Relaxed structures from a DFT study of an O vacancy in a stack of amorphous Al2O3 between TiN(001) electrodes with 5.2 more O per nm²

They can include metastable forms and reference structures, such as a clean host or a free molecule. Learned potentials proposed many of the starting structures, and made any amorphous part.

A periodic cell (Al68N65O113Ti65), relaxed in r2SCAN:
311
Lattice="10.79 0 0 0 10.79 0 0.1492 -0.0123 27.499" pbc="T T T"
Ti 6.285 5.939 0.043
N 0.966 0.541 0.114
N 5.154 1.301 0.145
N 9.302 2.162 0.124
N 2.658 2.963 0.127
N 6.78 3.823 0.143
Ti 8.804 4.132 0.109
N 0.132 4.609 0.086
Ti 2.295 5.021 0.069
N 4.299 5.481 0.058
N 8.458 6.385 0.105
Ti 10.628 6.853 0.096
N 1.823 7.153 0.21
N 5.945 7.944 0.223
N 10.097 8.831 0.162
N 3.52 9.588 0.176
N 7.625 10.445 0.16
Ti 8.057 8.466 0.305
N 9.705 0.095 2.201
Ti 0.98 0.531 2.228
N 3.067 0.906 2.191
Ti 5.13 1.321 2.209
N 7.205 1.745 2.195
Ti 9.299 2.137 2.22
N 0.579 2.57 2.157
Ti 2.68 2.961 2.216
N 4.715 3.394 2.216
Ti 6.749 3.775 2.225
N 8.862 4.22 2.15
Ti 0.174 4.606 2.191
N 2.235 5.049 2.178
Ti 4.307 5.464 2.236
N 6.372 5.89 2.166
Ti 8.448 6.288 2.22
N 10.538 6.731 2.17
N 3.885 7.544 2.224
N 8.038 8.398 2.216
N 1.413 9.233 2.212
Ti 3.482 9.628 2.22
N 5.55 10.045 2.206
Ti 1.864 7.157 2.259
Ti 5.876 7.973 2.257
Ti 10.16 8.857 2.274
Ti 7.615 10.517 2.261
Ti 9.704 0.089 4.328
N 0.987 0.499 4.325
Ti 3.069 0.909 4.346
N 5.137 1.323 4.326
Ti 7.206 1.739 4.345
N 9.287 2.154 4.325
Ti 0.581 2.572 4.346
N 2.647 2.982 4.322
N 6.789 3.815 4.332
Ti 8.87 4.238 4.293
N 0.158 4.647 4.315
Ti 2.23 5.052 4.303
N 4.301 5.47 4.347
Ti 6.373 5.881 4.312
N 8.455 6.305 4.329
Ti 10.535 6.724 4.294
N 1.814 7.136 4.345
N 5.96 7.965 4.344
Ti 8.046 8.387 4.291
Ti 1.397 9.219 4.33
N 3.474 9.623 4.333
N 7.628 10.462 4.348
Ti 4.715 3.396 4.363
Ti 3.878 7.546 4.374
N 10.12 8.804 4.357
Ti 5.549 10.041 4.353
Ti 0.98 0.475 6.434
Ti 5.138 1.302 6.427
Ti 9.304 2.137 6.434
Ti 2.634 2.982 6.426
Ti 6.803 3.818 6.45
Ti 0.145 4.672 6.421
Ti 8.479 6.34 6.428
N 10.519 6.726 6.441
Ti 5.986 7.974 6.425
Ti 3.468 9.616 6.43
Ti 7.647 10.445 6.436
N 9.706 0.078 6.459
N 3.058 0.904 6.481
N 7.218 1.733 6.476
N 0.572 2.578 6.482
N 4.717 3.395 6.493
N 8.876 4.236 6.473
N 2.22 5.061 6.478
Ti 4.293 5.481 6.469
N 6.385 5.892 6.471
Ti 1.773 7.14 6.455
N 3.889 7.549 6.502
N 8.044 8.385 6.468
Ti 10.106 8.795 6.468
N 1.393 9.207 6.47
N 5.554 10.035 6.478
N 1.019 0.497 8.486
N 5.125 1.314 8.49
N 9.304 2.159 8.475
N 2.643 2.968 8.508
N 6.808 3.803 8.499
N 4.309 5.484 8.517
N 8.438 6.335 8.499
N 1.777 7.124 8.485
N 5.994 7.963 8.513
N 10.085 8.799 8.53
N 3.477 9.613 8.497
N 7.637 10.45 8.538
N 0.133 4.677 8.56
Ti 3.055 0.873 8.694
Ti 7.226 1.686 8.676
Ti 0.602 2.561 8.68
Ti 4.66 3.33 8.651
Ti 8.9 4.218 8.652
Ti 2.156 5.098 8.747
Ti 6.452 5.939 8.688
Ti 3.908 7.585 8.658
Ti 5.54 10.03 8.744
Ti 1.403 9.185 8.81
Ti 9.76 0.096 8.877
Ti 7.996 8.439 8.889
Ti 10.431 6.765 8.979
O 7.166 1.925 10.47
O 4.839 3.6 10.515
O 8.636 4.124 10.543
O 2.501 5.17 10.517
O 6.282 5.589 10.496
O 3.92 7.311 10.534
O 1.567 8.992 10.516
O 5.503 9.95 10.548
O 9.995 0.165 10.556
O 3.107 0.913 10.606
O 0.573 2.61 10.592
O 10.113 6.904 10.697
Al 6.759 3.773 10.829
Al 4.407 5.529 10.781
O 7.874 8.518 10.802
Al 9.994 3.439 11.479
Al 1.968 1.893 11.639
Al 2.64 8.099 11.565
Al 4.369 0.145 11.741
Al 9.236 7.961 11.842
Al 6.823 9.629 11.947
Al 7.319 1.471 12.239
O 2.654 3.375 12.269
Al 1.894 5.004 12.267
Al 10.082 0.078 12.383
O 9.093 2.235 12.434
O 0.14 4.559 12.434
O 3.583 9.385 12.363
O 8.254 10.66 12.372
O 5.972 0.318 12.545
O 6.386 3.101 12.508
O 4.47 5.241 12.525
O 1.964 6.803 12.536
O 10.43 9.091 12.53
O 1.016 0.863 12.689
Al 4.495 3.328 12.677
O 4.01 1.489 12.926
O 6.044 8.562 13.234
O 8.61 7.774 13.521
Al 4.39 8.751 13.804
Al 9.298 2.446 14.192
Al 10.408 8.35 14.16
O 10.011 0.561 14.252
O 8.948 4.237 14.285
Al 10.76 4.641 14.301
O 1.886 4.95 14.253
Al 4.809 5.628 14.327
O 10.716 6.552 14.421
Al 1.952 6.849 14.429
O 3.818 7.178 14.378
Al 0.952 1.209 14.493
O 4.376 3.844 14.489
O 6.546 6.114 14.496
Al 7.115 7.951 14.532
O 1.457 8.612 14.455
Al 4.043 1.027 14.649
O 0.192 2.83 14.592
O 2.558 1.922 14.878
O 3.848 10.042 14.942
O 7.984 1.612 15.033
Al 2.723 3.625 15.102
Al 7.823 5.148 15.245
O 7.38 9.72 15.332
Al 8.823 10.713 15.408
O 9.851 9.127 15.658
Al 2.283 9.507 15.687
O 1.322 0.141 15.928
O 5.16 1.517 15.93
Al 6.725 2.283 15.983
Al 10.556 6.429 16.225
O 1.57 6.748 16.223
O 6.107 7.95 16.211
O 6.967 3.986 16.252
O 10.656 4.693 16.344
O 8.694 6.355 16.253
O 4.444 5.574 16.423
O 2.311 3.726 16.863
Al 6.908 9.345 17
Al 5.566 6.63 17.186
O 8.89 0.129 17.262
O 2.768 8.775 17.263
Al 9.818 9.231 17.439
O 10.829 1.945 17.545
Al 0.612 3.613 17.454
Al 1.34 0.684 17.666
O 6.857 1.967 17.747
Al 3.545 4.708 17.666
O 10.498 7.462 17.725
O 3.213 1.02 17.834
Al 4.993 1.589 17.82
Al 1.648 7.368 17.852
Al 8.427 6.755 17.978
O 8.178 8.52 17.966
Al 6.919 3.869 18.133
O 6.878 5.837 18.107
O 0.541 9.881 18.087
O 5.668 10.118 18.058
O 4.756 3.463 18.214
Al 4.168 9.117 18.243
Al 9.097 1.661 18.276
O 8.758 3.502 18.357
O 2.462 5.88 18.524
O 4.768 7.473 18.528
O 0.426 3.911 19.289
O 9.298 6.161 19.523
O 1.456 0.738 19.591
Al 3.191 1.053 19.645
O 5.008 1.303 19.699
Al 9.515 4.379 19.664
O 1.316 7.726 19.723
Al 0.928 9.805 19.824
O 3.697 9.902 19.762
O 6.615 3.837 19.882
O 9.286 1.229 20.041
O 4.31 5.297 20.135
Al 5.665 10.361 20.126
Al 4.843 3.502 20.194
Al 2.737 6.278 20.25
Al 5.249 6.888 20.183
Al 10.378 7.443 20.23
O 9.997 9.207 20.177
O 3.08 2.789 20.34
O 6.178 8.564 20.373
Al 1.522 3.515 20.664
Al 8.863 10.389 21.021
O 7.134 0.213 21.092
O 3.728 7.527 21.099
O 1.639 5.232 21.213
O 6.666 6.239 21.178
O 8.937 3.829 21.26
O 1.713 9.777 21.427
Al 7.047 4.449 21.486
Al 9.698 2.104 21.644
Al 3.437 9.226 21.59
Al 7.022 7.888 21.725
O 4.883 10.254 21.833
O 0.589 2.728 21.955
O 5.551 3.473 22.014
O 10.342 6.964 22.015
O 8.462 8.813 22.117
O 10.003 0.327 22.25
Al 6.063 0.514 22.566
Al 0.784 5.846 22.608
Al 0.796 10.477 22.767
O 7.575 4.978 23.234
Al 9.718 8.2 23.233
O 4.778 1.439 23.437
O 8.932 2.351 23.365
O 6.327 7.748 23.361
O 1.802 0.962 23.489
O 2.814 3.704 23.534
O 2.007 6.682 23.524
O 3.188 9.436 23.47
Al 4.599 3.344 23.569
O 10.739 4.686 23.644
O 0.432 8.969 23.6
Al 1.376 2.699 23.671
O 7.312 10.667 23.711
Al 8.998 4.073 23.762
O 4.76 5.281 23.796
Al 3.435 0.36 23.981
Al 6.289 6.042 23.967
Al 2.14 8.288 24.339
Al 3.176 5.648 24.439
Al 7.067 9 24.395
Al 8.465 1.025 24.482
O 8.607 7.987 24.676
O 0.661 2.88 25.379
O 4.9 3.33 25.415
O 3.595 7.283 25.385
O 9.644 0.164 25.455
O 9.104 4.522 25.519
Al 0.294 4.749 25.532
O 7.426 1.831 25.619
O 6.902 6.161 25.607
O 5.952 9.533 25.618
O 3.346 0.727 25.66
O 2.084 5.079 25.697
Al 8.711 6.383 25.682
O 10.547 6.527 25.688
O 1.648 9.134 25.763
Ti 4.893 3.369 27.133
Ti 9.829 0.079 27.232
Ti 3.928 7.518 27.171
Ti 0.743 2.482 27.294
Ti 5.7 9.938 27.334
Ti 3.27 0.895 27.375
Ti 7.317 1.705 27.362
Ti 1.548 9.266 27.467

A periodic cell (Al68N65O113Ti65), relaxed in HSE06:
311
Lattice="10.79 0 0 0 10.79 0 0.1492 -0.0123 27.499" pbc="T T T"
Ti 2.259 5.047 0.091
N 4.274 5.479 0.098
Ti 6.231 5.942 0.09
Ti 10.622 6.815 0.133
Ti 8.061 8.52 0.14
N 7.587 10.466 0.137
N 0.958 0.549 0.168
N 5.143 1.328 0.158
N 9.293 2.177 0.178
N 2.642 2.982 0.175
N 6.765 3.822 0.194
Ti 8.831 4.119 0.21
N 0.114 4.626 0.153
N 8.431 6.343 0.218
N 1.784 7.163 0.242
N 5.891 7.937 0.222
N 10.084 8.822 0.221
N 3.452 9.615 0.214
N 9.68 0.098 2.186
N 3.049 0.918 2.214
Ti 5.127 1.362 2.236
N 7.19 1.744 2.161
N 0.558 2.58 2.206
Ti 2.682 2.958 2.25
N 4.691 3.398 2.221
N 8.844 4.233 2.195
N 2.214 5.059 2.206
N 6.338 5.904 2.176
Ti 8.394 6.366 2.248
N 10.518 6.736 2.196
N 3.856 7.553 2.239
N 8.009 8.406 2.191
N 1.389 9.239 2.223
Ti 3.423 9.655 2.249
N 5.523 10.046 2.217
Ti 0.943 0.523 2.253
Ti 9.275 2.098 2.277
Ti 6.685 3.825 2.253
Ti 0.172 4.607 2.262
Ti 4.292 5.445 2.282
Ti 1.858 7.184 2.293
Ti 5.848 7.95 2.25
Ti 10.139 8.891 2.283
Ti 7.623 10.456 2.266
Ti 9.679 0.121 4.321
N 0.973 0.505 4.336
N 5.112 1.326 4.323
Ti 7.175 1.733 4.316
N 9.274 2.158 4.338
N 2.625 2.99 4.33
N 6.772 3.812 4.343
Ti 8.893 4.23 4.312
N 0.14 4.654 4.337
Ti 2.166 5.09 4.322
Ti 6.377 5.89 4.311
N 8.435 6.315 4.336
Ti 10.498 6.682 4.308
N 5.948 7.974 4.335
Ti 7.995 8.406 4.299
Ti 1.398 9.19 4.339
N 3.452 9.624 4.336
Ti 5.514 10.053 4.347
N 7.604 10.471 4.342
Ti 3.069 0.874 4.357
Ti 0.57 2.626 4.359
Ti 4.678 3.375 4.375
N 4.279 5.481 4.36
N 1.789 7.145 4.353
Ti 3.876 7.594 4.378
N 10.091 8.806 4.351
Ti 0.928 0.46 6.426
Ti 5.147 1.348 6.402
Ti 9.266 2.117 6.41
Ti 2.643 2.976 6.412
Ti 6.753 3.854 6.442
Ti 0.136 4.68 6.397
Ti 8.447 6.367 6.41
N 10.502 6.729 6.439
Ti 1.763 7.156 6.444
Ti 5.95 7.939 6.401
Ti 3.416 9.639 6.408
Ti 7.671 10.42 6.412
N 9.685 0.08 6.461
N 3.043 0.907 6.479
N 7.202 1.728 6.456
N 0.554 2.578 6.483
N 4.7 3.393 6.5
N 8.863 4.241 6.472
N 2.197 5.063 6.482
Ti 4.292 5.45 6.463
N 6.372 5.905 6.476
N 3.873 7.556 6.496
N 8.018 8.391 6.472
Ti 10.106 8.816 6.456
N 1.379 9.212 6.473
N 5.537 10.036 6.454
N 9.286 2.154 8.448
N 1.005 0.495 8.461
N 5.111 1.325 8.459
N 2.633 2.967 8.486
N 6.794 3.806 8.472
N 0.116 4.682 8.546
N 4.295 5.481 8.492
N 8.417 6.345 8.478
N 1.76 7.13 8.46
N 5.976 7.96 8.487
N 10.076 8.809 8.505
N 3.456 9.613 8.473
N 7.628 10.458 8.501
Ti 7.212 1.674 8.646
Ti 4.621 3.312 8.627
Ti 8.911 4.202 8.623
Ti 3.917 7.604 8.629
Ti 3.036 0.855 8.659
Ti 0.589 2.588 8.651
Ti 2.123 5.111 8.72
Ti 6.458 5.946 8.67
Ti 5.521 10.036 8.7
Ti 7.96 8.458 8.842
Ti 1.394 9.163 8.789
Ti 9.76 0.109 8.858
Ti 10.395 6.759 8.94
O 7.164 1.915 10.427
O 9.988 0.164 10.527
O 4.824 3.592 10.478
O 8.637 4.112 10.507
O 2.479 5.167 10.485
O 6.272 5.582 10.456
O 3.912 7.301 10.492
O 1.565 8.975 10.484
O 5.503 9.962 10.503
O 3.096 0.914 10.572
O 0.563 2.621 10.564
Al 4.391 5.515 10.724
O 10.095 6.913 10.651
Al 6.75 3.766 10.768
O 7.868 8.532 10.766
Al 9.988 3.441 11.461
Al 2.641 8.083 11.525
Al 1.958 1.896 11.602
Al 4.37 0.144 11.694
Al 9.23 7.972 11.801
Al 6.823 9.637 11.903
Al 7.316 1.474 12.196
O 2.649 3.371 12.25
Al 1.885 4.995 12.237
O 3.592 9.371 12.315
Al 10.082 0.073 12.356
O 9.088 2.242 12.427
O 0.134 4.548 12.438
O 8.253 10.666 12.352
O 5.972 0.315 12.51
O 6.384 3.098 12.453
O 4.478 5.236 12.479
O 1.972 6.793 12.517
O 10.427 9.087 12.511
Al 4.496 3.326 12.626
O 1.008 0.874 12.665
O 4.02 1.49 12.886
O 6.062 8.562 13.211
O 8.629 7.757 13.496
Al 4.399 8.746 13.75
Al 10.419 8.321 14.13
O 10.028 0.533 14.238
Al 9.308 2.441 14.18
O 1.894 4.943 14.243
O 8.963 4.229 14.315
Al 10.774 4.636 14.31
Al 4.832 5.62 14.263
O 3.844 7.171 14.349
O 10.731 6.541 14.445
Al 1.971 6.841 14.399
O 1.476 8.604 14.428
Al 0.963 1.198 14.474
O 4.386 3.846 14.451
O 6.57 6.104 14.489
Al 7.131 7.94 14.501
Al 4.072 1.026 14.604
O 0.199 2.814 14.6
O 2.575 1.901 14.85
O 3.865 10.04 14.885
O 8.01 1.597 15.033
Al 2.737 3.608 15.067
Al 7.836 5.139 15.267
O 7.419 9.675 15.319
Al 8.836 10.697 15.379
Al 2.317 9.509 15.644
O 9.888 9.07 15.657
O 1.338 0.124 15.931
O 5.191 1.491 15.896
Al 6.743 2.272 15.968
O 1.603 6.771 16.204
O 6.168 7.917 16.243
O 6.971 3.971 16.259
O 10.706 4.698 16.347
O 8.731 6.335 16.296
Al 10.598 6.432 16.262
O 4.431 5.566 16.424
O 2.336 3.672 16.844
Al 6.963 9.329 16.997
O 8.894 0.088 17.233
Al 5.51 6.64 17.202
O 2.837 8.809 17.232
Al 0.631 3.587 17.442
Al 9.845 9.228 17.407
O 10.849 1.918 17.554
Al 3.591 4.625 17.645
Al 1.366 0.66 17.667
O 6.884 1.914 17.723
O 3.289 0.928 17.823
Al 5.074 1.463 17.811
Al 1.858 7.349 17.806
O 10.635 7.458 17.841
Al 8.305 6.701 17.97
O 8.243 8.491 17.988
O 5.715 10.142 18.011
Al 6.875 3.809 18.143
O 6.794 5.812 18.123
O 0.497 9.899 18.145
O 4.821 3.414 18.201
Al 9.102 1.621 18.258
O 8.743 3.435 18.317
Al 4.215 9.18 18.251
O 2.537 5.821 18.506
O 4.783 7.525 18.566
O 0.421 3.923 19.26
O 9.271 6.079 19.378
O 1.533 0.718 19.557
Al 3.257 1.053 19.628
Al 9.477 4.317 19.622
O 1.546 7.774 19.629
O 5.064 1.26 19.716
Al 10.57 7.287 19.769
Al 1.064 9.782 19.829
O 3.782 9.896 19.811
O 6.634 3.824 19.903
O 9.263 1.168 20.027
O 4.417 5.322 20.103
Al 4.869 3.512 20.204
Al 2.859 6.266 20.232
Al 5.337 6.901 20.227
O 3.11 2.79 20.267
Al 5.68 10.35 20.253
O 6.259 8.544 20.45
O 10.213 9.08 20.4
Al 1.543 3.502 20.611
Al 8.843 10.474 21.057
O 7.13 0.242 21.232
O 8.89 3.785 21.196
O 1.808 5.178 21.18
O 3.804 7.519 21.156
O 6.719 6.216 21.326
O 1.802 9.857 21.44
Al 7.068 4.367 21.55
O 10.569 6.818 21.622
Al 9.67 2.182 21.702
Al 3.474 9.211 21.663
Al 7.081 7.877 21.849
O 0.585 2.738 21.884
O 4.935 10.181 21.936
O 5.484 3.465 21.998
O 8.511 8.834 22.091
O 10.045 0.336 22.247
Al 10.192 8.418 22.187
Al 0.886 5.778 22.551
Al 6.069 0.446 22.722
Al 0.884 10.592 22.794
O 8.855 2.262 23.379
O 7.378 4.665 23.407
O 0.455 8.973 23.428
O 1.785 1.112 23.529
O 4.791 1.438 23.499
O 2.024 6.724 23.498
O 6.547 7.698 23.543
O 3.131 9.526 23.529
Al 4.588 3.377 23.585
O 2.841 3.741 23.599
Al 1.28 2.915 23.673
O 0.303 4.59 23.683
O 4.716 5.322 23.817
O 7.296 10.579 23.881
Al 6.277 5.967 24.022
Al 3.385 0.454 24.058
Al 2.101 8.308 24.342
Al 8.515 0.911 24.526
Al 8.166 3.504 24.495
Al 3.123 5.645 24.453
Al 6.966 8.994 24.72
O 4.95 3.352 25.445
O 3.547 7.305 25.425
O 7.613 2.107 25.525
O 0.643 2.882 25.489
Al 0.245 4.766 25.488
O 9.693 0.185 25.552
O 9.097 4.499 25.631
O 3.276 0.794 25.732
O 6.877 5.971 25.668
O 10.454 6.522 25.735
O 8.22 8.191 25.668
O 5.664 9.653 25.666
O 2.052 5.116 25.757
Al 8.644 6.394 25.831
O 1.531 9.12 25.758
Ti 4.885 3.361 27.157
Ti 3.891 7.522 27.196
Ti 9.833 0.131 27.322
Ti 0.717 2.534 27.319
Ti 3.212 0.912 27.433
Ti 5.617 9.973 27.4
Ti 7.33 1.728 27.492
Ti 1.524 9.256 27.46

A periodic cell (Al68N65O113Ti65), relaxed in HSE06:
311
Lattice="10.79 0 0 0 10.79 0 0.1492 -0.0123 27.499" pbc="T T T"
N 0.973 0.542 0.139
Ti 8.8 4.103 0.124
N 0.125 4.607 0.121
Ti 2.303 5.011 0.099
N 4.303 5.476 0.082
Ti 6.278 5.96 0.07
N 8.449 6.395 0.139
Ti 10.641 6.848 0.13
N 5.15 1.295 0.174
N 9.297 2.169 0.152
N 2.658 2.954 0.151
N 6.794 3.818 0.172
N 1.81 7.151 0.239
N 10.098 8.821 0.19
N 3.521 9.592 0.199
N 7.619 10.437 0.197
N 5.952 7.942 0.254
Ti 8.08 8.476 0.357
N 8.855 4.212 2.149
N 9.707 0.093 2.218
Ti 0.984 0.508 2.243
N 3.064 0.909 2.198
Ti 5.123 1.31 2.224
N 7.204 1.739 2.202
Ti 9.3 2.181 2.246
N 0.578 2.569 2.167
Ti 2.669 2.938 2.241
N 4.714 3.389 2.229
Ti 6.778 3.757 2.243
Ti 0.135 4.617 2.22
N 2.235 5.049 2.19
N 6.366 5.889 2.172
Ti 8.424 6.231 2.247
N 10.536 6.728 2.183
N 3.881 7.543 2.215
N 8.044 8.398 2.233
N 1.413 9.235 2.208
Ti 3.462 9.635 2.223
N 5.552 10.044 2.218
Ti 4.333 5.456 2.267
Ti 1.889 7.191 2.28
Ti 5.828 7.985 2.287
Ti 10.192 8.83 2.306
Ti 7.621 10.545 2.295
Ti 9.669 0.066 4.323
N 0.989 0.502 4.327
Ti 3.09 0.951 4.348
N 5.136 1.32 4.326
Ti 7.185 1.698 4.341
N 9.287 2.146 4.332
Ti 0.624 2.561 4.348
N 2.648 2.978 4.314
N 6.784 3.815 4.337
Ti 8.888 4.239 4.276
N 0.159 4.643 4.319
Ti 2.232 5.011 4.309
N 4.297 5.47 4.348
Ti 6.358 5.903 4.301
N 8.458 6.306 4.328
Ti 10.541 6.743 4.29
N 1.804 7.134 4.341
N 5.961 7.96 4.339
Ti 8.06 8.419 4.309
Ti 1.361 9.241 4.321
N 3.475 9.623 4.334
Ti 4.669 3.415 4.364
Ti 3.87 7.516 4.37
N 10.122 8.807 4.368
Ti 5.582 10.014 4.351
N 7.622 10.461 4.351
N 9.706 0.081 6.445
Ti 0.975 0.441 6.422
Ti 5.142 1.286 6.411
Ti 9.299 2.161 6.421
Ti 2.62 2.962 6.386
Ti 6.833 3.806 6.44
Ti 0.111 4.705 6.391
Ti 4.316 5.489 6.434
Ti 8.454 6.309 6.405
N 10.514 6.725 6.434
Ti 1.798 7.171 6.44
Ti 5.952 7.981 6.392
Ti 10.13 8.77 6.449
Ti 3.443 9.614 6.42
Ti 7.657 10.466 6.412
N 3.054 0.903 6.473
N 7.216 1.729 6.468
N 0.572 2.578 6.471
N 4.713 3.391 6.478
N 8.881 4.237 6.468
N 2.217 5.056 6.46
N 6.382 5.894 6.462
N 3.889 7.548 6.493
N 8.037 8.387 6.462
N 1.39 9.205 6.465
N 5.549 10.036 6.467
N 9.297 2.168 8.439
N 1.022 0.488 8.458
N 5.124 1.318 8.453
N 2.641 2.966 8.487
N 6.817 3.804 8.461
N 0.12 4.681 8.529
N 4.307 5.486 8.48
N 8.435 6.326 8.467
N 1.779 7.13 8.451
N 5.979 7.962 8.489
N 10.1 8.804 8.503
N 3.474 9.608 8.459
N 7.635 10.467 8.513
Ti 7.205 1.661 8.644
Ti 4.626 3.349 8.605
Ti 8.925 4.2 8.645
Ti 3.918 7.565 8.633
Ti 3.053 0.9 8.669
Ti 0.627 2.563 8.654
Ti 2.149 5.08 8.709
Ti 6.459 5.965 8.662
Ti 5.545 10.005 8.716
Ti 7.978 8.449 8.847
Ti 1.409 9.183 8.79
Ti 9.758 0.095 8.85
Ti 10.406 6.786 8.941
O 7.166 1.928 10.422
O 6.28 5.586 10.448
O 9.988 0.166 10.518
O 4.831 3.606 10.453
O 8.646 4.114 10.505
O 2.489 5.165 10.473
O 3.92 7.298 10.495
O 1.583 8.98 10.479
O 5.492 9.947 10.508
O 3.102 0.918 10.576
O 0.574 2.612 10.56
O 10.094 6.932 10.647
Al 4.401 5.513 10.737
Al 6.741 3.766 10.763
O 7.865 8.531 10.767
Al 9.996 3.43 11.458
Al 2.65 8.087 11.533
Al 1.967 1.895 11.619
Al 4.363 0.144 11.709
Al 9.228 7.988 11.81
Al 6.819 9.637 11.914
Al 7.311 1.479 12.188
O 2.659 3.378 12.239
Al 1.894 5.003 12.234
O 3.589 9.376 12.331
O 8.245 10.672 12.339
Al 10.068 0.091 12.358
O 9.081 2.241 12.416
O 6.371 3.101 12.447
O 0.141 4.552 12.411
O 5.967 0.329 12.492
O 4.475 5.238 12.484
O 1.97 6.799 12.509
O 10.424 9.106 12.51
O 0.997 0.882 12.67
Al 4.492 3.331 12.654
O 4.001 1.483 12.906
O 6.051 8.585 13.229
O 8.613 7.792 13.498
Al 4.388 8.756 13.779
Al 10.401 8.358 14.14
O 9.997 0.567 14.239
Al 9.283 2.448 14.179
O 1.879 4.952 14.229
O 8.947 4.243 14.272
Al 10.758 4.638 14.276
Al 4.82 5.638 14.284
O 3.821 7.178 14.347
O 10.72 6.554 14.401
Al 1.949 6.85 14.404
O 1.455 8.611 14.439
Al 0.94 1.215 14.48
O 4.374 3.863 14.458
O 6.555 6.116 14.472
Al 7.122 7.959 14.522
Al 4.025 1.032 14.632
O 0.175 2.831 14.581
O 2.545 1.937 14.854
O 3.841 10.044 14.914
O 7.979 1.62 15.044
Al 2.726 3.638 15.079
Al 7.828 5.153 15.238
O 7.385 9.723 15.355
Al 8.821 10.728 15.415
O 9.855 9.141 15.644
Al 2.287 9.499 15.675
O 1.337 0.141 15.917
O 5.132 1.543 15.912
Al 6.709 2.289 15.986
O 8.706 6.362 16.232
Al 10.566 6.427 16.202
O 1.575 6.758 16.208
O 6.13 7.927 16.21
O 6.985 3.989 16.252
O 10.659 4.694 16.347
O 4.461 5.58 16.419
O 2.317 3.75 16.837
Al 6.908 9.317 17.009
Al 5.6 6.607 17.192
O 8.927 0.155 17.269
O 2.784 8.774 17.258
Al 9.828 9.233 17.421
Al 0.634 3.626 17.456
O 10.882 1.95 17.558
Al 3.534 4.738 17.649
Al 1.367 0.668 17.662
O 6.781 1.998 17.742
O 10.498 7.456 17.701
O 3.207 1.04 17.834
Al 4.952 1.658 17.817
Al 1.641 7.378 17.841
Al 8.468 6.756 17.965
O 8.201 8.521 17.962
Al 6.946 3.856 18.14
O 6.926 5.825 18.099
O 0.55 9.867 18.083
O 5.686 10.065 18.085
O 4.701 3.493 18.244
Al 9.205 1.644 18.308
Al 4.182 9.087 18.257
O 8.772 3.456 18.382
O 2.458 5.897 18.523
O 4.789 7.444 18.537
O 0.433 3.907 19.3
O 9.324 6.155 19.524
O 1.466 0.715 19.583
Al 3.194 1.048 19.647
O 5 1.296 19.686
Al 9.52 4.367 19.678
O 1.306 7.731 19.72
Al 0.935 9.791 19.826
O 3.694 9.893 19.759
O 6.599 3.852 19.887
O 9.314 1.218 20.071
Al 5.661 10.363 20.122
Al 4.822 3.529 20.204
O 4.291 5.312 20.172
Al 5.236 6.893 20.213
O 10.004 9.205 20.198
Al 2.725 6.287 20.253
Al 10.381 7.441 20.257
O 3.073 2.779 20.365
O 6.16 8.56 20.409
Al 1.523 3.518 20.686
Al 8.87 10.386 21.047
O 7.135 0.202 21.106
O 3.707 7.539 21.104
O 1.631 5.24 21.226
O 6.657 6.241 21.203
O 8.928 3.816 21.269
O 1.713 9.783 21.435
Al 7.035 4.448 21.501
Al 3.433 9.237 21.593
Al 9.702 2.103 21.678
Al 7.017 7.887 21.75
O 4.867 10.275 21.832
O 0.589 2.737 21.983
O 5.537 3.486 22.03
O 10.354 6.961 22.036
O 8.466 8.803 22.132
O 10.004 0.325 22.281
Al 6.062 0.502 22.578
Al 0.794 5.842 22.639
Al 0.805 10.476 22.783
Al 9.726 8.197 23.246
O 7.577 4.969 23.256
O 8.933 2.348 23.401
O 6.337 7.744 23.391
O 1.8 0.967 23.512
O 4.788 1.439 23.46
O 3.184 9.446 23.485
Al 4.599 3.349 23.599
O 2.814 3.708 23.57
O 2.013 6.677 23.562
O 0.438 8.968 23.613
Al 1.376 2.705 23.708
O 10.736 4.69 23.68
O 7.31 10.662 23.731
Al 8.998 4.07 23.798
O 4.765 5.28 23.842
Al 3.434 0.37 24.001
Al 6.299 6.037 23.998
Al 2.15 8.29 24.365
Al 7.085 8.992 24.421
Al 8.459 1.019 24.52
Al 3.18 5.651 24.487
O 8.62 7.971 24.686
O 0.664 2.882 25.421
O 3.591 7.281 25.432
O 9.623 0.16 25.51
O 4.889 3.333 25.462
O 9.103 4.518 25.555
Al 0.296 4.747 25.572
O 6.907 6.161 25.64
O 3.349 0.724 25.684
O 7.422 1.814 25.663
O 2.086 5.077 25.741
Al 8.716 6.382 25.719
O 10.545 6.519 25.739
O 5.996 9.52 25.665
O 1.644 9.125 25.79
Ti 4.888 3.384 27.167
Ti 3.911 7.492 27.217
Ti 9.818 0.078 27.278
Ti 0.747 2.478 27.334
Ti 3.281 0.903 27.386
Ti 7.312 1.681 27.392
Ti 5.714 9.907 27.367
Ti 1.532 9.276 27.479
